Relaxed structures: amorphous SiO2/HfO2 with an oxide layer of 75% Li and 25% Be

Each slab has the added oxide between SiO2 below and HfO2 above. Learned potentials melted, quenched and relaxed it. DFT then relaxed only its middle, for up to 12 steps.

A slab (Be2Hf24Li6O101Si24), relaxed in r2SCAN:
157
Lattice="10.5 0 0 0 10.5 0 0 0 27" pbc="T T F"
O 7.371 4.934 5.036
O 4.651 5.591 5.008
O 2.756 3.813 5.244
O 6.246 7.569 5.223
O 1.428 1.684 5.283
O 9.384 2.866 5.278
O 9.777 0.232 5.547
Si 6.162 5.963 5.525
O 4.251 1.66 5.71
Si 3.29 5.213 5.827
O 2.093 6.323 5.839
O 6.211 10.37 5.849
Si 10.389 1.69 5.851
Si 2.782 2.344 5.932
O 6.855 2.518 5.888
Si 8.045 3.649 5.864
O 8.3 8.687 5.996
O 0.492 8.458 6.186
Si 6.706 8.83 6.168
Si 5.757 1.38 6.323
Si 9.676 9.382 6.431
Si 1.117 7.121 6.877
O 6.214 5.723 7.13
O 8.59 4.231 7.304
O 3.717 4.89 7.357
O 10.267 6.33 7.363
O 10.495 1.789 7.483
O 2.528 2.356 7.551
O 6.161 8.542 7.665
O 5.701 1.542 7.936
O 9.468 9.701 8.002
Si 9.78 4.975 8.13
O 2.06 7.514 8.149
O 0.676 4.146 8.168
Si 5.046 5.304 8.162
Si 1.121 2.605 8.325
Si 5.319 8.189 9.006
O 5.627 4.041 9.059
O 4.864 6.618 9.066
O 3.951 9.065 9.1
Si 5.409 2.406 9.306
Si 2.456 8.429 9.415
Si 10.161 9.39 9.452
O 1.285 9.595 9.474
O 9.166 5.336 9.576
O 3.931 2.266 9.911
O 1.372 2.412 9.875
O 9.901 7.847 9.891
O 6.287 8.367 10.304
Si 2.707 3.112 10.549
O 2.888 4.691 10.467
O 9.435 10.351 10.526
O 6.367 2.002 10.561
Si 9.527 6.493 10.668
O 2.526 7.511 10.694
Li 6.46 4.564 11.121
Be 2.805 6.096 11.143
O 8.123 6.758 11.494
Si 6.655 7.536 11.647
O 0.092 5.907 11.708
O 5.654 6.248 11.863
Si 9.371 0.386 12.045
O 2.45 2.616 12.067
O 10.446 1.594 12.165
Si 6.612 1.924 12.205
O 7.945 1.017 12.392
O 6.752 3.443 12.724
O 2.88 6.117 12.757
Si 1.112 2.421 12.895
O 6.785 8.489 12.934
O 5.48 1.058 13.048
O 9.761 9.662 13.051
Li 8.563 6.379 13.33
Hf 1.104 5.758 13.493
O 0.52 3.78 13.621
Hf 4.855 5.744 13.662
O 3.893 3.979 13.789
O 10.191 7.156 13.974
Li 1.859 10.342 13.982
O 1.488 1.614 14.237
Li 7.528 4.161 14.311
O 3.631 9.985 14.304
Si 4.912 0.466 14.44
O 6.934 6.147 14.364
Si 9.899 8.708 14.374
O 4.643 7.544 14.485
Hf 6.676 8.087 14.932
Be 3.705 8.592 15.056
O 0.771 9.229 15.087
O 8.586 8.669 15.325
O 1.889 5.717 15.388
O 4.617 1.753 15.461
O 5.887 10.164 15.52
O 9.278 0.972 15.588
Hf 0.122 2.408 15.579
Hf 3.627 3.579 15.619
O 9.1 3.888 15.625
O 4.996 4.992 15.821
O 3.164 8.379 16.498
O 1.47 0.868 16.581
O 1.764 3.447 16.603
O 6.021 7.636 16.901
Hf 1.464 9.308 16.924
Hf 1.534 5.856 17.315
Hf 8.742 0.685 17.444
Hf 5.498 1.218 17.402
O 7.236 2.29 17.357
O 0.583 7.577 17.416
Li 4.735 8.939 17.434
Hf 8.663 3.892 17.498
Hf 5.35 5.961 17.526
O 9.996 2.345 17.665
O 4.1 2.721 17.653
Hf 2.281 1.93 17.931
O 3.411 5.425 18.04
O 3.557 0.13 18.053
O 7.016 5.014 18.063
O 10.354 4.989 18.066
O 10.286 10.033 18.107
O 6.914 10.327 18.069
Li 9.35 7.686 18.251
O 1.724 1.119 19.715
O 5.219 1.117 19.709
O 8.728 1.12 19.707
O 1.725 6.367 19.712
O 5.222 6.368 19.711
O 8.725 6.371 19.709
O 1.723 3.845 19.905
O 5.22 3.846 19.9
O 8.721 3.848 19.902
O 1.725 9.094 19.903
O 5.221 9.096 19.907
O 8.724 9.1 19.903
Hf 3.471 4.966 20.196
Hf 6.971 4.965 20.195
Hf 10.472 4.965 20.195
Hf 3.472 10.214 20.2
Hf 6.972 10.213 20.194
Hf 10.476 10.216 20.196
Hf 1.722 2.381 21.297
Hf 5.22 2.38 21.29
Hf 8.722 2.379 21.29
Hf 1.722 7.63 21.294
Hf 5.222 7.629 21.295
Hf 8.723 7.632 21.291
O 3.473 1.091 21.669
O 6.973 1.09 21.66
O 10.472 1.09 21.666
O 3.472 3.532 21.723
O 6.969 3.53 21.716
O 10.47 3.531 21.72
O 3.472 6.34 21.667
O 6.974 6.34 21.663
O 10.473 6.342 21.663
O 3.471 8.781 21.727
O 6.973 8.781 21.72
O 10.473 8.783 21.721

A slab (Be2Hf24Li6O101Si24), relaxed in r2SCAN:
157
Lattice="10.5 0 0 0 10.5 0 0 0 28" pbc="T T F"
O 0.847 8.879 5.368
O 0.932 1.259 5.584
O 0.265 6.257 5.695
O 2.784 7.264 5.711
Si 1.23 7.497 6.138
Si 0.783 10.255 6.219
O 1.045 3.868 6.289
O 5.348 8.243 6.321
O 8.918 4.305 6.357
O 4.71 5.647 6.448
Si 10.377 4.962 6.602
Si 4.135 7.156 6.567
Si 1.398 2.364 6.713
O 9.794 10.191 6.816
O 8.168 1.87 6.939
O 2.973 2.084 7.014
O 4.761 0.127 7.105
O 6.418 3.913 7.135
O 2.071 10.156 7.238
Si 7.937 3.423 7.312
O 7.31 9.97 7.32
Si 5.804 9.42 7.389
Si 8.584 0.428 7.563
Si 3.33 0.616 7.644
Si 5.347 4.935 7.764
O 1.03 7.616 7.768
O 0.608 2.029 8.094
O 3.703 7.353 8.126
O 10.328 5.417 8.164
O 4.253 4.157 8.673
O 5.888 6.121 8.786
Li 2.295 8.598 8.835
O 8.192 3.64 8.886
Si 0.256 6.779 8.933
O 5.713 8.797 8.892
O 9.165 0.664 9.085
Si 4.938 7.411 9.183
O 3.46 0.611 9.252
Si 10.447 1.561 9.506
O 9.696 7.674 9.728
O 1.57 6.634 9.886
O 2.641 2.875 10.21
O 1.084 0.7 10.271
Si 3.968 3.839 10.286
Si 2.591 1.295 10.431
O 9.975 2.76 10.448
Si 8.333 3.015 10.435
O 4.037 7.541 10.53
O 7.584 1.737 10.985
Si 2.748 6.597 11.001
O 3.381 5.151 11.083
O 5.147 3.406 11.212
O 7.971 4.218 11.445
Si 9.394 7.897 11.376
O 8.022 8.665 11.634
O 3.269 0.796 11.756
O 9.341 6.379 11.944
Li 7.658 0.092 12.037
O 0.157 8.68 12.073
Li 6.518 2.672 12.207
O 6.672 6.389 12.232
Si 8.025 5.508 12.395
O 2.142 7.094 12.362
Li 5.064 4.994 12.503
Be 6.994 7.893 12.613
Si 1.307 8.246 13.157
Si 2.87 0.578 13.299
O 2.447 9.464 13.34
O 6.103 8.897 13.431
O 8.184 5.064 13.94
O 4.335 0.519 14.043
O 1.942 1.636 13.967
O 6.59 2.803 14.157
O 3.973 7 14.238
O 7.84 10.497 14.231
O 4.129 4.315 14.254
Li 0.211 2.218 14.351
O 7.985 7.676 14.373
O 0.878 7.798 14.594
Hf 4.398 8.896 14.566
Hf 4.758 2.474 14.882
Be 8.072 6.266 14.93
Si 7.23 9.037 14.858
O 10.364 0.539 15.133
Si 3.772 5.652 15.121
Si 8.833 0.372 15.503
O 9.826 3.551 15.546
Hf 7.769 3.638 15.699
O 2.231 5.561 15.691
O 5.921 8.855 15.886
O 3.189 9.372 16.135
O 3.317 1.804 16.297
O 7.685 5.66 16.269
O 8.349 9.489 16.281
O 8.297 1.612 16.421
O 4.781 5.812 16.378
Hf 1.64 0.458 16.522
O 5.666 2.781 16.56
Hf 1.143 7.423 16.6
Hf 0.981 4.14 16.729
O 10.367 5.881 16.681
O 0.458 9.242 16.932
Li 6.329 7.194 17.113
O 0.743 2.141 17.161
O 8.043 3.8 17.825
O 2.741 4.026 17.834
O 2.65 7.346 17.879
Hf 4.24 2.364 18.039
Hf 9.406 2.31 18.108
Hf 8.861 5.747 18.086
O 7.917 7.501 18.146
Hf 3.915 5.71 18.19
Hf 9.266 9 18.153
Hf 3.909 9.282 18.158
O 2.414 0.13 18.297
O 5.057 0.459 18.535
O 9.804 0.425 18.632
O 10.446 4.108 18.56
O 10.423 7.405 18.609
O 5.065 7.519 18.612
O 5.129 4.08 18.704
O 3.915 2.239 20.257
O 9.162 2.237 20.254
O 3.91 5.731 20.259
O 9.159 5.731 20.261
O 3.913 9.23 20.261
O 9.162 9.228 20.259
O 6.439 2.232 20.449
O 1.188 2.233 20.454
O 1.185 5.732 20.463
O 6.436 5.731 20.456
O 1.187 9.23 20.457
O 6.437 9.231 20.454
Hf 0.076 0.482 20.741
Hf 5.325 0.482 20.743
Hf 0.072 3.982 20.746
Hf 5.322 3.981 20.742
Hf 0.073 7.481 20.749
Hf 5.322 7.479 20.743
Hf 2.66 2.232 21.841
Hf 7.91 2.232 21.838
Hf 2.659 5.73 21.846
Hf 7.908 5.73 21.844
Hf 2.659 9.23 21.844
Hf 7.908 9.23 21.842
O 3.953 0.484 22.213
O 9.201 0.484 22.208
O 3.951 3.981 22.216
O 9.201 3.98 22.218
O 3.95 7.481 22.214
O 9.2 7.481 22.219
O 1.513 0.482 22.267
O 6.762 0.483 22.267
O 1.51 3.98 22.273
O 6.76 3.98 22.267
O 1.51 7.484 22.277
O 6.76 7.482 22.27
